Relaxed crystal structures

Hf3C2Sb2 (R-3m), relaxed in r2SCAN:
{"group": "R-3m", "cell": {"a": 3.321, "c": 41.908}, "sites": [["Hf", "3a", 0, 0, 0], ["Hf", "6c", 0, 0, 0.3942], ["Sb", "6c", 0, 0, 0.118], ["C", "6c", 0, 0, 0.3005]]}

Hf3Sn2C2 (R-3m), relaxed in r2SCAN:
{"group": "R-3m", "cell": {"a": 3.341, "c": 37.053}, "sites": [["Hf", "3a", 0, 0, 0], ["Hf", "6c", 0, 0, 0.4013], ["Sn", "6c", 0, 0, 0.1326], ["C", "6c", 0, 0, 0.2963]]}

Hf6Sn3C4 (R3m), relaxed in r2SCAN:
{"group": "R3m", "cell": {"a": 3.334, "c": 66.946}, "sites": [["Hf", "3a", 0, 0, 0.3693], ["Hf", "3a", 0, 0, 0.2979], ["Hf", "3a", 0, 0, 0.0736], ["Hf", "3a", 0, 0, 0.9268], ["Hf", "3a", 0, 0, 0.7779], ["Hf", "3a", 0, 0, 0.5558], ["C", "3a", 0, 0, 0.7198], ["C", "3a", 0, 0, 0.6141], ["C", "3a", 0, 0, 0.4276], ["C", "3a", 0, 0, 0.2397], ["Sn", "3a", 0, 0, 0.0002], ["Sn", "3a", 0, 0, 0.1474], ["Sn", "3a", 0, 0, 0.853]]}

Hf3Sn2C2 (P-3m1), relaxed in r2SCAN:
{"group": "P-3m1", "cell": {"a": 3.33, "c": 12.583}, "sites": [["Hf", "1a", 0, 0, 0], ["Hf", "2d", "1/3", "2/3", 0.2022], ["Sn", "2c", 0, 0, 0.3871], ["C", "2d", "1/3", "2/3", 0.8909]]}

Hf6Sn3C4 (P-6m2), relaxed in r2SCAN:
{"group": "P-6m2", "cell": {"a": 3.326, "c": 22.451}, "sites": [["Sn", "1a", 0, 0, 0], ["Hf", "2h", "1/3", "2/3", 0.1065], ["C", "2i", "2/3", "1/3", 0.1581], ["Hf", "2g", 0, 0, 0.2192], ["C", "2h", "1/3", "2/3", 0.2804], ["Hf", "2i", "2/3", "1/3", 0.3324], ["Sn", "2g", 0, 0, 0.4365]]}

Hf3C2As2 (P-3m1), relaxed in r2SCAN:
{"group": "P-3m1", "cell": {"a": 3.393, "c": 11.04}, "sites": [["Hf", "1a", 0, 0, 0], ["Hf", "2d", "1/3", "2/3", 0.2289], ["As", "2c", 0, 0, 0.3972], ["C", "2d", "1/3", "2/3", 0.8767]]}

Hf3C2Sb2 (P-3m1), relaxed in r2SCAN:
{"group": "P-3m1", "cell": {"a": 3.32, "c": 14.311}, "sites": [["Hf", "1a", 0, 0, 0], ["Hf", "2d", "1/3", "2/3", 0.1781], ["Sb", "2c", 0, 0, 0.3455], ["C", "2d", "1/3", "2/3", 0.9039]]}

Hf3Au2C2 (R-3m), relaxed in r2SCAN:
{"group": "R-3m", "cell": {"a": 3.323, "c": 34.425}, "sites": [["Hf", "3a", 0, 0, 0], ["Hf", "6c", 0, 0, 0.4074], ["Au", "6c", 0, 0, 0.1355], ["C", "6c", 0, 0, 0.2931]]}

Hf2TiAu2C2 (R-3m), relaxed in r2SCAN:
{"group": "R-3m", "cell": {"a": 3.258, "c": 34.154}, "sites": [["Ti", "3a", 0, 0, 0], ["Hf", "6c", 0, 0, 0.4047], ["Au", "6c", 0, 0, 0.1346], ["C", "6c", 0, 0, 0.2963]]}

Hf3Pb2C2 (P-3m1), relaxed in r2SCAN:
{"group": "P-3m1", "cell": {"a": 3.326, "c": 13.798}, "sites": [["Hf", "1a", 0, 0, 0], ["Hf", "2d", "1/3", "2/3", 0.1832], ["Pb", "2c", 0, 0, 0.3746], ["C", "2d", "1/3", "2/3", 0.8998]]}

Hf15Pb6C10 (P-3m1), relaxed in r2SCAN:
{"group": "P-3m1", "cell": {"a": 3.342, "c": 53.719}, "sites": [["Hf", "1a", 0, 0, 0], ["C", "2d", "1/3", "2/3", 0.9744], ["Hf", "2d", "1/3", "2/3", 0.0466], ["Pb", "2c", 0, 0, 0.0927], ["Hf", "2d", "1/3", "2/3", 0.1388], ["C", "2d", "1/3", "2/3", 0.8403], ["Hf", "2c", 0, 0, 0.1853], ["C", "2d", "1/3", "2/3", 0.211], ["Hf", "2d", "1/3", "2/3", 0.7681], ["Pb", "2c", 0, 0, 0.2781], ["Hf", "2d", "1/3", "2/3", 0.6759], ["C", "2d", "1/3", "2/3", 0.3451], ["Hf", "2c", 0, 0, 0.3708], ["C", "2d", "1/3", "2/3", 0.6036], ["Hf", "2d", "1/3", "2/3", 0.4176], ["Pb", "2c", 0, 0, 0.4671]]}

Hf15Pb6C10 (C2/m), relaxed in r2SCAN:
{"group": "C2/m", "cell": {"a": 5.784, "b": 3.345, "c": 53.736, "beta": 92.7}, "sites": [["Hf", "2a", 0, 0, 0], ["C", "4i", 0.6779, 0, 0.0256], ["Hf", "4i", 0.3537, 0, 0.0467], ["Pb", "4i", 0.0404, 0, 0.0927], ["Hf", "4i", 0.3943, 0, 0.1388], ["C", "4i", 0.7369, 0, 0.1598], ["Hf", "4i", 0.0814, 0, 0.1854], ["C", "4i", 0.426, 0, 0.2111], ["Hf", "4i", 0.7685, 0, 0.2321], ["Pb", "4i", 0.1224, 0, 0.2782], ["Hf", "4i", 0.8094, 0, 0.3244], ["C", "4i", 0.4851, 0, 0.3453], ["Hf", "4i", 0.1631, 0, 0.3711], ["C", "4i", 0.841, 0, 0.3967], ["Hf", "4i", 0.5171, 0, 0.418], ["Pb", "4i", 0.1886, 0, 0.4678]]}
